Relaxed surfaces of SmPd2Pb (Pmma)

Miller indices refer to the conventional cell with roughly a = 5.6 Å, b = 4.3 Å, c = 7.2 Å. A slab's termination, or an adsorbate's site, needn't be the most stable one. Unless it was free, the lattice is the bulk crystal's, which may come from another functional.

A (001) slab (2 Pb, 4 Pd and 2 Sm atoms), relaxed in RPBE:
8
Lattice="4.3453 0 0 0 5.8472 0 0 0 21.17" pbc="T T F"
Pb 2.173 1.462 7.653
Sm 0 4.385 8.959
Pd 0 1.462 9.389
Pd 2.173 0 10.585
Pd 2.173 2.924 10.585
Pd 0 4.385 11.781
Sm 0 1.462 12.211
Pb 2.173 4.385 13.517

A (001) slab with C added as an adsorbate (1 C, 4 Pb, 8 Pd and 4 Sm atoms), relaxed in RPBE with the first 10 atoms held:
17
Lattice="4.3453 5.8472 0 -4.3453 5.8472 0 0 0 21.17" pbc="T T F"
Pb -2.173 7.309 6.403
Pb 2.173 7.309 6.403
Sm 0 4.385 7.709
Sm 0 10.233 7.709
Pd 0 1.462 8.139
Pd 0 7.309 8.139
Pd -2.173 2.924 9.335
Pd 2.173 2.924 9.335
Pd -2.173 5.847 9.335
Pd 2.173 5.847 9.335
Pd -0.175 4.404 10.644
Pd 0.175 10.251 10.644
Sm 0.146 1.43 11.042
Sm -0.146 7.277 11.042
C -2.173 5.629 11.381
Pb 2.173 4.46 12.145
Pb -2.173 3.719 12.66

A (001) slab with C added as an adsorbate (1 C, 4 Pb, 8 Pd and 4 Sm atoms), relaxed in RPBE with the first 10 atoms held:
17
Lattice="4.3453 5.8472 0 -4.3453 5.8472 0 0 0 21.17" pbc="T T F"
Pb -2.173 7.309 6.403
Pb 2.173 7.309 6.403
Sm 0 4.385 7.709
Sm 0 10.233 7.709
Pd 0 1.462 8.139
Pd 0 7.309 8.139
Pd -2.173 2.924 9.335
Pd 2.173 2.924 9.335
Pd -2.173 5.847 9.335
Pd 2.173 5.847 9.335
Pd -0.162 4.409 10.644
Pd 0.085 10.239 10.566
Sm -0.028 7.312 11.041
Sm 0.222 1.405 11.056
C -1.897 5.7 11.383
Pb 2.173 4.464 12.173
Pb -2.266 3.798 12.598

A (001) slab with C added as an adsorbate (1 C, 4 Pb, 8 Pd and 4 Sm atoms), relaxed in RPBE with the first 10 atoms held:
17
Lattice="4.3453 5.8472 0 -4.3453 5.8472 0 0 0 21.17" pbc="T T F"
Pb -2.173 7.309 6.403
Pb 2.173 7.309 6.403
Sm 0 4.385 7.709
Sm 0 10.233 7.709
Pd 0 1.462 8.139
Pd 0 7.309 8.139
Pd -2.173 2.924 9.335
Pd 2.173 2.924 9.335
Pd -2.173 5.847 9.335
Pd 2.173 5.847 9.335
Pd 0 4.385 10.58
Pd 0 10.233 10.58
Sm 0.089 1.462 11.033
Sm -0.089 7.309 11.033
C 2.173 7.309 11.763
Pb -2.173 3.824 12.33
Pb 2.173 4.947 12.33

A (001) slab with CH3 added as an adsorbate (1 C, 3 H, 4 Pb, 8 Pd and 4 Sm atoms), relaxed in RPBE with the first 10 atoms held:
20
Lattice="4.3453 5.8472 0 -4.3453 5.8472 0 0 0 21.17" pbc="T T F"
Pb -2.173 7.309 6.403
Pb 2.173 7.309 6.403
Sm 0 4.385 7.709
Sm 0 10.233 7.709
Pd 0 1.462 8.139
Pd 0 7.309 8.139
Pd -2.173 2.924 9.335
Pd 2.173 2.924 9.335
Pd -2.173 5.847 9.335
Pd 2.173 5.847 9.335
Pd 0 4.383 10.58
Pd 0 10.235 10.58
Sm -0.309 1.462 11.093
Sm 0.302 7.309 11.095
Pb 2.175 3.715 12.215
Pb -2.17 5.056 12.215
C 2.099 7.309 12.994
H 1.547 6.423 13.377
H 1.547 8.195 13.377
H 3.024 7.309 13.607

A (001) slab with CH3 added as an adsorbate (1 C, 3 H, 4 Pb, 8 Pd and 4 Sm atoms), relaxed in RPBE with the first 10 atoms held:
20
Lattice="4.3453 5.8472 0 -4.3453 5.8472 0 0 0 21.17" pbc="T T F"
Pb -2.173 7.309 6.403
Pb 2.173 7.309 6.403
Sm 0 4.385 7.709
Sm 0 10.233 7.709
Pd 0 1.462 8.139
Pd 0 7.309 8.139
Pd -2.173 2.924 9.335
Pd 2.173 2.924 9.335
Pd -2.173 5.847 9.335
Pd 2.173 5.847 9.335
Pd -0.002 4.386 10.581
Pd 0.003 10.233 10.581
Sm 0.307 1.462 11.095
Sm -0.307 7.31 11.095
Pb -2.173 3.706 12.216
Pb 2.173 5.049 12.214
C -2.171 7.368 13.016
H 1.308 2.045 13.478
H -2.149 6.374 13.505
H -1.32 7.927 13.466

A (001) slab (4 Pb, 8 Pd and 4 Sm atoms), relaxed in RPBE with the first 10 atoms held:
16
Lattice="4.3453 5.8472 0 -4.3453 5.8472 0 0 0 21.17" pbc="T T F"
Pb -2.173 7.309 6.403
Pb 2.173 7.309 6.403
Sm 0 4.385 7.709
Sm 0 10.233 7.709
Pd 0 1.462 8.139
Pd 0 7.309 8.139
Pd -2.173 2.924 9.335
Pd 2.173 2.924 9.335
Pd -2.173 5.847 9.335
Pd 2.173 5.847 9.335
Pd 0 4.385 10.53
Pd 0 10.233 10.53
Sm 0.001 1.462 10.959
Sm -0.001 7.309 10.959
Pb -2.173 4.387 12.268
Pb 2.173 4.383 12.268
